Relaxed point defects in Ca2MoO5 (C2)

Each is one defect in a periodic cell, named by the atoms that it adds and removes. Nearby atoms may have rearranged, and its site needn't be the most stable one. Unless it was free, the lattice is the bulk crystal's, which may come from another functional.

One interstitial Se atom (Ca16Mo8O40Se, charge -1, atomic moments summing to 0.7 μB), loosely relaxed in HSE06:
65
Lattice="-10.4136 0 0.0113 3.639 -8.6789 -5.3259 -3.639 -8.6789 5.3259" pbc="T T T"
O -5.099 -8.602 -4.58
Ca -4.584 -10.879 -3.948
Ca 0.681 -8.61 -3.876
Ca -4.533 -6.428 -3.899
O -2.303 -10.799 -3.622
Se -7.458 -10.704 -3.609
O -2.259 -6.627 -3.63
O -7.497 -7.991 -3.534
O 0.67 -5.281 -1.754
O 0.73 -12.972 -1.722
O -4.533 -11.002 -1.616
O 0.641 -8.755 -1.608
O -4.506 -6.548 -1.635
Ca -7.374 -12.909 -1.489
Ca -2.249 -10.85 -1.354
Ca -7.262 -4.353 -1.376
Ca -7.451 -8.681 -1.341
Ca -2.225 -6.607 -1.346
Ca -2.128 -2.152 -1.263
O 0.251 -2.785 -1.099
O -6.975 -15.134 -0.663
O -1.717 -13.002 -0.664
O -1.773 -4.432 -0.746
O -6.97 -2.158 -0.665
O -1.77 -8.742 -0.597
O -6.904 -6.542 -0.619
O -6.921 -10.847 -0.507
Mo 0.089 -4.343 -0.349
O 0.068 -15.085 -0.157
Mo -5.242 -14.851 0.019
Mo -10.365 -12.697 -0.019
O -10.39 -10.948 0.004
O -5.124 -8.815 0.014
Mo -5.235 -1.803 0.014
Mo -10.431 -16.823 0.072
O -5.246 -13.108 0.107
Mo -5.177 -10.567 0.067
Mo -10.425 -8.507 0.114
Mo -5.173 -6.246 0.082
O -5.214 -4.499 0.11
O -10.476 -6.772 0.222
O -8.625 -4.36 0.516
O -3.493 -15.164 0.65
O -8.639 -12.984 0.675
O -3.43 -10.9 0.733
O -3.44 -6.54 0.739
O -3.559 -2.146 0.706
O -8.657 -8.718 0.756
Ca -2.858 -4.292 1.326
Ca -2.917 -13.034 1.426
Ca -8.213 -6.497 1.362
Ca -8.115 -10.852 1.466
Ca -2.991 -8.726 1.452
O -10.979 -4.598 1.525
O -11.056 -13.025 1.705
O -5.895 -6.668 1.733
O -5.813 -10.847 1.803
O -11.115 -8.953 1.778
O -8.206 -6.442 3.631
O -8.176 -10.982 3.698
O -2.995 -8.609 3.708
Ca -11.136 -8.646 4.017
Ca -5.919 -6.448 3.961
O -5.367 -8.598 4.751
O -8.869 -8.73 5.248

One interstitial Se atom (Ca16Mo8O40Se, charge -2), loosely relaxed in HSE06:
65
Lattice="-10.4136 0 0.0113 3.639 -8.6789 -5.3259 -3.639 -8.6789 5.3259" pbc="T T T"
O -5.077 -8.555 -4.537
Ca -4.525 -10.824 -3.923
Se -7.338 -10.717 -3.933
Ca 0.69 -8.608 -3.894
Ca -4.529 -6.406 -3.879
O -2.247 -10.822 -3.616
O -2.252 -6.554 -3.596
O -7.547 -7.869 -3.516
O 0.712 -12.96 -1.723
Ca -7.381 -12.922 -1.56
O -4.508 -10.97 -1.626
O 0.652 -8.923 -1.644
O -4.501 -6.591 -1.612
O 0.787 -5.209 -1.581
Ca -7.456 -8.694 -1.388
Ca -2.285 -15.115 -1.345
Ca -2.234 -10.9 -1.341
Ca -2.204 -6.615 -1.291
Ca -7.354 -4.362 -1.316
O 0.182 -2.803 -1.34
Ca -2.084 -2.126 -1.283
O -1.781 -4.427 -0.737
O -6.947 -2.129 -0.651
O -6.967 -15.128 -0.639
O -1.724 -13.027 -0.619
O -6.919 -10.851 -0.579
O -1.793 -8.8 -0.606
O -6.918 -6.557 -0.607
Mo 0.057 -4.214 -0.229
O -10.311 -15.072 -0.109
Mo -5.236 -14.815 0.036
Mo -10.371 -12.751 0.01
O -10.402 -10.99 0.044
O -5.144 -8.819 0.044
Mo -5.208 -1.788 0.008
Mo -10.442 -16.84 0.137
O -5.248 -13.072 0.077
Mo -5.183 -10.569 0.057
Mo -10.424 -8.622 0.084
O -10.474 -6.911 0.111
Mo -5.191 -6.246 0.085
O -5.215 -4.499 0.069
O -8.615 -4.26 0.612
O -3.502 -15.126 0.691
O -8.625 -12.992 0.671
O -3.446 -10.903 0.732
O -8.643 -8.751 0.735
O -3.53 -2.148 0.685
O -3.465 -6.556 0.768
Ca -2.834 -4.302 1.317
Ca -8.124 -10.872 1.433
Ca -8.288 -6.481 1.352
Ca -2.98 -8.742 1.477
O -10.993 -4.832 1.514
Ca -2.939 -12.993 1.594
O -11.037 -13.039 1.745
O -5.93 -6.62 1.741
O -5.846 -10.881 1.764
O -11.109 -8.979 1.788
O -8.212 -6.448 3.65
O -8.162 -10.911 3.678
O -2.997 -8.576 3.743
Ca -11.15 -8.625 4.033
O -5.383 -8.544 4.748
O -8.849 -8.711 5.302
